Relaxed structures: I4/mmm Sr2TiO4(001) on P-4m2 Ga2AsP(001) [zincblende (100)]

2 cells of Sr2TiO4(001) on 2 of Ga2AsP(001), with [110] along [110]; the film is strained by +0.8% and +0.8% in the plane and −0.3% along its normal. The learned potential PET-MAD placed the film on the substrate, for up to three pairs of terminations. DFT then relaxed up to 6 Å on each side of the interface, with the rest of the substrate held and the rest of the film rigid, and the same atoms of each slab alone.

The interface (8 As, 16 Ga, 24 O, 8 P, 12 Sr and 6 Ti atoms), relaxed in r2SCAN+rVV10:
74
Lattice="3.9122 3.9122 0 -3.9122 3.9122 0 0 0 53.76" pbc="T T F"
Ga -1.956 3.915 7.425
As 0.32 3.918 7.538
As 3.59 3.916 7.544
Ga -0.001 1.961 9.067
Ga 0.001 5.872 9.07
P -1.954 1.963 10.444
P -1.957 5.862 10.444
Ga -1.956 3.912 11.775
Ga 1.956 3.912 11.775
As 0 0 13.214
As 0 3.912 13.214
Ga 0 1.956 14.653
Ga 0 5.868 14.653
P -1.956 1.956 15.994
P 1.956 1.956 15.994
Ga -1.956 3.912 17.336
Ga 1.956 3.912 17.336
As 0 0 18.775
As 0 3.912 18.775
Ga 0 1.956 20.214
Ga 0 5.868 20.214
P -1.956 1.956 21.555
P 1.956 1.956 21.555
Ga -1.973 3.912 22.897
Ga 1.96 3.912 22.892
As -0.005 3.91 24.307
As 3.902 3.911 24.342
Ga 0.015 1.978 25.763
Ga 0.015 5.843 25.762
P -1.959 2.14 27.159
P -1.959 5.678 27.159
Ga 2.127 3.909 27.859
O 2.397 3.909 29.726
Sr 0.375 1.947 29.975
O -1.323 3.907 30.008
Sr 0.375 5.87 29.975
O -1.507 1.926 31.849
O -3.474 3.906 31.77
Ti -1.53 3.909 31.806
O -1.509 5.889 31.848
O 0.497 3.909 31.902
Ti 2.376 3.909 31.946
Sr 0.441 1.944 33.665
Sr 0.441 5.873 33.665
O 2.474 3.907 33.836
O -1.504 3.908 33.852
O 0.459 1.952 36.13
O 0.459 5.864 36.13
Sr -1.498 3.908 36.294
Sr 2.415 3.908 36.294
O -1.498 1.951 38.113
Ti 0.458 1.952 38.113
O -3.454 3.908 38.112
O 0.458 3.908 38.112
O -1.498 5.864 38.113
Ti 0.458 5.864 38.113
Sr -1.498 3.908 39.932
Sr 2.415 3.908 39.932
O 0.459 1.952 40.096
O 0.459 5.864 40.096
O -1.506 3.907 42.396
O 2.406 3.908 42.396
Sr 0.461 1.955 42.556
Sr 0.462 5.867 42.556
O -1.501 1.952 44.388
O -3.459 3.909 44.389
Ti -1.493 3.913 44.401
O 0.453 3.909 44.389
Ti 2.419 3.913 44.401
O -1.501 5.864 44.388
Sr 0.467 1.959 46.159
Sr 0.467 5.871 46.159
O -1.509 3.905 46.331
O 2.403 3.905 46.331

The strained slab of I4/mmm Sr2TiO4(001) alone (24 O, 12 Sr and 6 Ti atoms), relaxed in r2SCAN+rVV10:
42
Lattice="3.9122 3.9122 0 -3.9122 3.9122 0 0 0 30.24" pbc="T T F"
O -1.504 3.899 6.908
O 2.408 3.907 6.908
Sr 0.436 1.955 7.087
Sr 0.439 5.866 7.086
Ti -1.516 3.909 8.841
Ti 2.397 3.909 8.842
O -1.511 5.861 8.849
O -1.509 1.949 8.855
O -3.465 3.905 8.852
O 0.448 3.907 8.852
Sr 0.444 1.951 10.687
Sr 0.441 5.862 10.687
O -1.505 3.908 10.841
O 2.405 3.902 10.841
O 0.447 1.949 13.138
O 0.447 5.861 13.138
Sr -1.509 3.905 13.301
Sr 2.403 3.905 13.301
O -1.509 1.948 15.121
Ti 0.447 1.949 15.12
O -3.466 3.905 15.12
O 0.446 3.905 15.12
O -1.509 5.861 15.121
Ti 0.447 5.861 15.12
Sr -1.509 3.905 16.94
Sr 2.403 3.905 16.94
O 0.447 1.949 17.103
O 0.447 5.861 17.103
O -1.517 3.905 19.404
O 2.395 3.905 19.404
Sr 0.45 1.952 19.563
Sr 0.45 5.864 19.563
O -1.513 1.949 21.396
O -3.471 3.906 21.396
Ti -1.505 3.91 21.409
O 0.441 3.906 21.396
Ti 2.408 3.91 21.409
O -1.513 5.862 21.396
Sr 0.455 1.956 23.166
Sr 0.455 5.868 23.166
O -1.521 3.902 23.338
O 2.391 3.902 23.338

The interface (8 As, 16 Ga, 24 O, 8 P, 12 Sr and 6 Ti atoms), relaxed in r2SCAN+rVV10:
74
Lattice="3.9122 3.9122 0 -3.9122 3.9122 0 0 0 53.76" pbc="T T F"
Ga -0.003 5.868 7.407
P -1.734 1.958 7.521
P 1.727 1.96 7.524
Ga -1.958 3.914 8.95
Ga 1.952 3.914 8.953
As -0.003 0.003 10.413
As -0.002 3.91 10.414
Ga 0 1.956 11.837
Ga 0 5.868 11.837
P -1.956 1.956 13.179
P 1.956 1.956 13.179
Ga -1.956 3.912 14.521
Ga 1.956 3.912 14.521
As 0 0 15.96
As 0 3.912 15.96
Ga 0 1.956 17.399
Ga 0 5.868 17.399
P -1.956 1.956 18.74
P 1.956 1.956 18.74
Ga -1.956 3.912 20.082
Ga 1.956 3.912 20.082
As 0 0 21.521
As 0 3.912 21.521
Ga 0.003 1.956 22.948
Ga -0.011 5.868 22.961
P -1.95 1.955 24.277
P 1.941 1.955 24.301
Ga -1.939 3.894 25.628
Ga 1.973 3.928 25.628
As 0.003 4.187 27.13
As 0.003 7.545 27.13
Ga 0.141 1.954 27.861
O 0.329 1.953 29.747
Sr -1.683 3.905 29.992
Sr 2.229 3.914 29.992
O 0.495 5.863 30.023
O -1.631 5.864 31.796
Ti 0.314 5.865 31.824
O -1.572 1.952 31.905
O -3.575 3.933 31.864
O 0.338 3.883 31.865
Ti 0.313 1.953 31.958
Sr -1.626 3.914 33.681
Sr 2.286 3.903 33.681
O 0.396 1.952 33.851
O 0.345 5.864 33.87
O -1.61 3.908 36.146
O 2.303 3.908 36.146
Sr 0.346 1.952 36.31
Sr 0.346 5.864 36.31
O -1.61 1.952 38.129
O -3.566 3.908 38.129
Ti -1.61 3.908 38.129
O 0.346 3.908 38.129
Ti 2.302 3.908 38.129
O -1.61 5.864 38.129
Sr 0.346 1.952 39.948
Sr 0.346 5.864 39.948
O -1.61 3.908 40.112
O 2.303 3.908 40.112
O 0.338 1.952 42.412
O 0.338 5.864 42.412
Sr -1.607 3.911 42.572
Sr 2.306 3.912 42.572
O -1.615 1.953 44.405
Ti 0.351 1.957 44.417
O -3.57 3.909 44.405
O 0.343 3.909 44.405
O -1.615 5.865 44.405
Ti 0.351 5.87 44.417
Sr -1.601 3.915 46.175
Sr 2.311 3.915 46.175
O 0.335 1.95 46.347
O 0.335 5.862 46.347
